Relaxed structures from a DFT study of SiH2Cl2 adsorbed on Ni/Si-terminated NiSi(010) (axes b < a < c)

They can include metastable forms and reference structures, such as a clean host or a free molecule. Learned potentials proposed many of the starting structures, and made any amorphous part.

A slab (Cl2H2Ni40Si41), relaxed in rev-vdW-DF2 with the first 32 atoms held:
85
Lattice="11.2008 0 0 -5.6004 10.3126 0 0 0 22.5" pbc="T T F"
Ni 1.742 0.04 6
Ni 7.342 0.04 6
Si -0.473 0.931 6
Si 5.128 0.931 6
Ni 1.058 2.618 6
Ni 6.659 2.618 6
Si 3.273 3.509 6
Si 8.873 3.509 6
Ni 1.742 5.196 6
Ni 7.343 5.196 6
Si -0.473 6.087 6
Si 5.128 6.087 6
Ni 1.058 7.774 6
Ni 6.659 7.774 6
Si -2.328 8.666 6
Si 3.273 8.666 6
Si 2.328 1.647 7.682
Si 7.928 1.647 7.682
Ni -1.058 2.538 7.682
Ni 4.542 2.538 7.682
Si 0.473 4.225 7.682
Si 6.073 4.225 7.682
Ni -1.742 5.117 7.682
Ni 3.858 5.117 7.682
Si -3.273 6.803 7.682
Si 2.328 6.803 7.682
Ni -1.058 7.695 7.682
Ni 4.542 7.695 7.682
Si 0.473 9.382 7.682
Si 6.073 9.382 7.682
Ni -1.742 10.273 7.682
Ni 3.858 10.273 7.682
Ni 7.349 0.048 9.349
Si 8.839 3.527 9.323
Ni 1.756 5.202 9.349
Si -0.435 6.072 9.314
Ni 1.073 7.786 9.336
Si -2.359 8.696 9.326
Ni 1.741 0.054 9.359
Si -0.452 0.913 9.358
Si 5.122 0.943 9.361
Ni 1.065 2.622 9.377
Ni 6.647 2.63 9.356
Si 3.27 3.509 9.358
Ni 7.331 5.224 9.374
Si 5.127 6.119 9.357
Ni 6.653 7.799 9.354
Si 3.281 8.665 9.361
Ni -1.048 7.692 10.882
Si 7.947 1.633 11.029
Ni -1.07 2.567 10.956
Si 6.064 4.204 11.037
Si 0.455 4.251 11.027
Ni -1.727 5.142 10.993
Ni 3.864 5.14 11.023
Si 0.47 9.384 11.012
Ni 3.879 10.255 11.04
Si 2.316 1.603 11.086
Ni 4.51 2.548 11.058
Si -3.268 6.849 11.058
Si 2.294 6.797 11.054
Ni 4.524 7.694 11.097
Si 6.111 9.326 11.101
Ni -1.737 10.281 11.058
Ni 7.374 5.228 12.543
Ni 7.331 0.078 12.573
Si -0.421 0.971 12.572
Ni 1.029 2.671 12.559
Ni 6.692 2.651 12.574
Si 8.825 3.486 12.641
Ni 1.683 5.251 12.603
Si 5.258 6.046 12.631
Ni 0.975 7.818 12.584
Si -2.201 8.587 12.641
Si 5.225 0.924 12.671
Si 3.16 3.534 12.653
Si -0.478 6.076 12.691
Si 3.117 8.631 12.666
Ni 1.727 0 12.773
Ni 6.77 7.796 12.826
H 2.018 0.364 14.316
H 6.287 7.68 14.353
Si -4.349 9.211 14.691
Cl 5.125 9.886 15.653
Cl -3.012 8.673 16.182

A slab (Cl2H2Ni40Si41), relaxed in rev-vdW-DF2 with the first 32 atoms held:
85
Lattice="11.2008 0 0 -5.6004 10.3126 0 0 0 22.5" pbc="T T F"
Ni 1.742 0.04 6
Ni 7.342 0.04 6
Si -0.473 0.931 6
Si 5.128 0.931 6
Ni 1.058 2.618 6
Ni 6.659 2.618 6
Si 3.273 3.509 6
Si 8.873 3.509 6
Ni 1.742 5.196 6
Ni 7.343 5.196 6
Si -0.473 6.087 6
Si 5.128 6.087 6
Ni 1.058 7.774 6
Ni 6.659 7.774 6
Si -2.328 8.666 6
Si 3.273 8.666 6
Si 2.328 1.647 7.682
Si 7.928 1.647 7.682
Ni -1.058 2.538 7.682
Ni 4.542 2.538 7.682
Si 0.473 4.225 7.682
Si 6.073 4.225 7.682
Ni -1.742 5.117 7.682
Ni 3.858 5.117 7.682
Si -3.273 6.803 7.682
Si 2.328 6.803 7.682
Ni -1.058 7.695 7.682
Ni 4.542 7.695 7.682
Si 0.473 9.382 7.682
Si 6.073 9.382 7.682
Ni -1.742 10.273 7.682
Ni 3.858 10.273 7.682
Ni 1.75 0.048 9.347
Si 3.236 3.53 9.322
Si 5.163 6.072 9.312
Ni 6.67 7.785 9.328
Si 3.242 8.698 9.324
Ni 7.341 0.054 9.369
Si -0.488 0.942 9.369
Si 5.152 0.915 9.353
Ni 1.042 2.627 9.357
Ni 6.668 2.623 9.377
Si 8.872 3.502 9.367
Ni 1.727 5.225 9.382
Ni 7.357 5.199 9.351
Si -0.473 6.117 9.355
Ni 1.053 7.801 9.353
Si -2.324 8.664 9.355
Ni 4.53 2.562 10.946
Ni 4.554 7.693 10.877
Si 2.355 1.631 11.021
Si 0.456 4.195 11.04
Si 6.045 4.257 11.02
Ni -1.74 5.145 11.027
Ni 3.872 5.144 10.995
Si -3.308 6.806 11.045
Si 6.073 9.381 11.006
Ni -1.713 10.253 11.03
Si 7.9 1.59 11.104
Ni -1.102 2.539 11.083
Si 2.339 6.863 11.061
Ni -1.073 7.697 11.084
Si 0.525 9.328 11.111
Ni 3.859 10.27 11.074
Ni 1.778 5.226 12.529
Ni 1.747 0.073 12.563
Si 5.152 0.964 12.594
Ni 1.097 2.641 12.566
Ni 6.594 2.685 12.557
Si 3.229 3.478 12.635
Si 8.729 3.551 12.634
Ni 7.266 5.268 12.598
Si -0.329 6.056 12.614
Ni 6.588 7.825 12.584
Si -0.356 0.905 12.666
Si 5.111 6.102 12.69
Si -2.466 8.628 12.664
Si 3.415 8.572 12.673
Ni 1.172 7.796 12.845
Ni 1.699 10.288 12.799
H 0.526 7.554 14.249
Si 1.189 9.091 14.781
Cl 7.932 0.778 14.951
Cl -0.635 9.636 15.658
H 2.024 8.487 15.847

A slab (Cl2H2Ni40Si41), relaxed in rev-vdW-DF2 with the first 32 atoms held:
85
Lattice="11.2008 0 0 -5.6004 10.3126 0 0 0 22.5" pbc="T T F"
Ni 1.742 0.04 6
Ni 7.342 0.04 6
Si -0.473 0.931 6
Si 5.128 0.931 6
Ni 1.058 2.618 6
Ni 6.659 2.618 6
Si 3.273 3.509 6
Si 8.873 3.509 6
Ni 1.742 5.196 6
Ni 7.343 5.196 6
Si -0.473 6.087 6
Si 5.128 6.087 6
Ni 1.058 7.774 6
Ni 6.659 7.774 6
Si -2.328 8.666 6
Si 3.273 8.666 6
Si 2.328 1.647 7.682
Si 7.928 1.647 7.682
Ni -1.058 2.538 7.682
Ni 4.542 2.538 7.682
Si 0.473 4.225 7.682
Si 6.073 4.225 7.682
Ni -1.742 5.117 7.682
Ni 3.858 5.117 7.682
Si -3.273 6.803 7.682
Si 2.328 6.803 7.682
Ni -1.058 7.695 7.682
Ni 4.542 7.695 7.682
Si 0.473 9.382 7.682
Si 6.073 9.382 7.682
Ni -1.742 10.273 7.682
Ni 3.858 10.273 7.682
Ni 1.738 0.047 9.34
Si 5.151 0.954 9.334
Ni 1.056 2.627 9.346
Si -0.445 6.104 9.336
Si 5.142 6.083 9.349
Si -2.347 8.66 9.331
Si 3.263 8.697 9.347
Ni 7.346 0.066 9.363
Si -0.47 0.929 9.354
Ni 6.662 2.631 9.356
Si 3.276 3.514 9.357
Si 8.854 3.501 9.355
Ni 1.753 5.203 9.356
Ni 7.345 5.2 9.368
Ni 1.064 7.804 9.373
Ni 6.655 7.785 9.353
Ni -1.739 10.277 10.937
Si 2.324 1.644 11.024
Ni -1.078 2.527 11.015
Si 0.459 4.209 11.029
Ni -1.726 5.137 10.985
Ni 3.886 5.12 11.04
Si -3.256 6.816 11.035
Si 2.339 6.782 11.035
Ni -1.07 7.716 11.015
Ni 4.538 7.715 10.988
Si 6.093 9.383 11.045
Si 7.889 1.619 11.108
Ni 4.535 2.53 11.051
Si 6.077 4.186 11.061
Si 0.475 9.418 11.068
Ni 3.876 10.289 11.075
Ni 1.789 0.08 12.593
Ni 1.057 2.656 12.583
Si 8.83 3.519 12.607
Ni 1.72 5.224 12.575
Ni 7.353 5.236 12.558
Si -0.407 6.066 12.645
Si 5.215 6.119 12.636
Ni 1.045 7.805 12.559
Ni 6.692 7.827 12.587
Si 3.164 8.629 12.605
Ni 7.261 0.082 12.742
Si -0.351 0.906 12.667
Si 5.067 0.862 12.68
Si 3.173 3.493 12.664
Si -2.358 8.651 12.689
Ni 6.648 2.615 12.803
H 5.984 3.406 13.959
Si 6.768 2.188 15
Cl 8.016 0.444 15.184
H 5.581 1.764 15.79
Cl 7.785 3.592 16.15

A slab (Cl2H2Ni40Si41), relaxed in rev-vdW-DF2 with the first 32 atoms held:
85
Lattice="11.2008 0 0 -5.6004 10.3126 0 0 0 22.5" pbc="T T F"
Ni 1.742 0.04 6
Ni 7.342 0.04 6
Si -0.473 0.931 6
Si 5.128 0.931 6
Ni 1.058 2.618 6
Ni 6.659 2.618 6
Si 3.273 3.509 6
Si 8.873 3.509 6
Ni 1.742 5.196 6
Ni 7.343 5.196 6
Si -0.473 6.087 6
Si 5.128 6.087 6
Ni 1.058 7.774 6
Ni 6.659 7.774 6
Si -2.328 8.666 6
Si 3.273 8.666 6
Si 2.328 1.647 7.682
Si 7.928 1.647 7.682
Ni -1.058 2.538 7.682
Ni 4.542 2.538 7.682
Si 0.473 4.225 7.682
Si 6.073 4.225 7.682
Ni -1.742 5.117 7.682
Ni 3.858 5.117 7.682
Si -3.273 6.803 7.682
Si 2.328 6.803 7.682
Ni -1.058 7.695 7.682
Ni 4.542 7.695 7.682
Si 0.473 9.382 7.682
Si 6.073 9.382 7.682
Ni -1.742 10.273 7.682
Ni 3.858 10.273 7.682
Ni 1.744 0.052 9.345
Si -0.455 0.938 9.346
Si 5.134 0.958 9.348
Si 8.842 3.509 9.343
Si -0.45 6.098 9.325
Ni 1.061 7.786 9.331
Ni 6.643 7.784 9.349
Si -2.36 8.665 9.322
Si 3.264 8.686 9.337
Ni 7.345 0.064 9.368
Ni 1.081 2.634 9.393
Ni 6.647 2.637 9.353
Si 3.296 3.515 9.37
Ni 1.758 5.2 9.375
Ni 7.326 5.199 9.379
Si 5.129 6.076 9.365
Ni -1.075 2.54 10.997
Si 0.409 4.257 11.017
Ni -1.756 5.152 10.961
Si -3.288 6.821 11.039
Si 2.344 6.818 11.031
Ni -1.096 7.701 10.982
Ni 4.531 7.716 10.999
Si 0.468 9.334 10.991
Si 6.072 9.386 11.036
Ni -1.738 10.261 10.982
Ni 3.879 10.287 11.029
Si 2.342 1.618 11.06
Si 7.936 1.681 11.065
Ni 4.536 2.529 11.104
Si 6.087 4.168 11.102
Ni 3.89 5.123 11.087
Ni 7.347 0.042 12.519
Ni 1.022 2.672 12.527
Ni 1.646 5.287 12.545
Ni 1.746 0.06 12.595
Si 5.226 0.801 12.586
Si 8.863 3.541 12.637
Si 3.101 3.582 12.636
Ni 7.352 5.234 12.584
Si 5.219 6.142 12.646
Ni 1.044 7.81 12.573
Ni 6.68 7.838 12.597
Si -0.388 0.904 12.672
Si -0.488 6.111 12.679
Si -2.366 8.637 12.69
Si 3.204 8.624 12.674
Ni 6.68 2.599 12.829
H 4.024 3.689 14.073
H 7.052 2.249 14.289
Si 5.466 3.075 14.604
Cl 4.565 1.505 15.664
Cl 5.975 4.479 16.039

A slab (Cl2H2Ni40Si41), relaxed in rev-vdW-DF2 with the first 32 atoms held:
85
Lattice="11.2008 0 0 -5.6004 10.3126 0 0 0 22.5" pbc="T T F"
Ni 1.742 0.04 6
Ni 7.342 0.04 6
Si -0.473 0.931 6
Si 5.128 0.931 6
Ni 1.058 2.618 6
Ni 6.659 2.618 6
Si 3.273 3.509 6
Si 8.873 3.509 6
Ni 1.742 5.196 6
Ni 7.343 5.196 6
Si -0.473 6.087 6
Si 5.128 6.087 6
Ni 1.058 7.774 6
Ni 6.659 7.774 6
Si -2.328 8.666 6
Si 3.273 8.666 6
Si 2.328 1.647 7.682
Si 7.928 1.647 7.682
Ni -1.058 2.538 7.682
Ni 4.542 2.538 7.682
Si 0.473 4.225 7.682
Si 6.073 4.225 7.682
Ni -1.742 5.117 7.682
Ni 3.858 5.117 7.682
Si -3.273 6.803 7.682
Si 2.328 6.803 7.682
Ni -1.058 7.695 7.682
Ni 4.542 7.695 7.682
Si 0.473 9.382 7.682
Si 6.073 9.382 7.682
Ni -1.742 10.273 7.682
Ni 3.858 10.273 7.682
Ni 1.746 0.046 9.343
Si 5.156 0.925 9.345
Si 3.25 3.524 9.335
Si -0.46 6.118 9.348
Si 5.15 6.085 9.333
Ni 6.666 7.785 9.345
Si 3.259 8.688 9.341
Ni 7.347 0.048 9.354
Si -0.473 0.937 9.358
Ni 1.049 2.63 9.354
Ni 6.663 2.627 9.367
Si 8.866 3.504 9.353
Ni 1.74 5.219 9.369
Ni 7.349 5.203 9.356
Ni 1.06 7.804 9.365
Si -2.329 8.661 9.352
Si 2.341 1.636 11.025
Ni -1.086 2.536 11.049
Ni 4.529 2.549 10.981
Si 0.46 4.203 11.034
Si 6.056 4.23 11.038
Ni -1.735 5.135 10.992
Ni 3.874 5.139 11.014
Si -3.282 6.807 11.047
Ni 4.542 7.701 10.954
Si 6.087 9.379 11.029
Ni -1.726 10.268 10.992
Si 7.917 1.601 11.062
Si 2.32 6.826 11.062
Ni -1.069 7.707 11.069
Si 0.496 9.373 11.102
Ni 3.874 10.274 11.063
Ni 1.76 0.079 12.584
Si 5.122 0.935 12.64
Ni 6.637 2.64 12.564
Ni 1.089 2.652 12.578
Si 3.218 3.486 12.649
Si 8.771 3.531 12.631
Ni 1.752 5.22 12.559
Ni 7.311 5.245 12.584
Si -0.374 6.047 12.618
Ni 6.63 7.819 12.591
Si 3.287 8.61 12.647
Si -0.355 0.92 12.662
Si 5.166 6.083 12.678
Ni 1.117 7.815 12.715
Si -2.428 8.641 12.678
Ni 7.323 0.041 12.81
H 7.943 0.901 13.933
Si 1.624 9.971 15.013
Cl 0.527 8.139 15.242
H 6.448 0.573 15.889
Cl 3.411 9.574 16.014
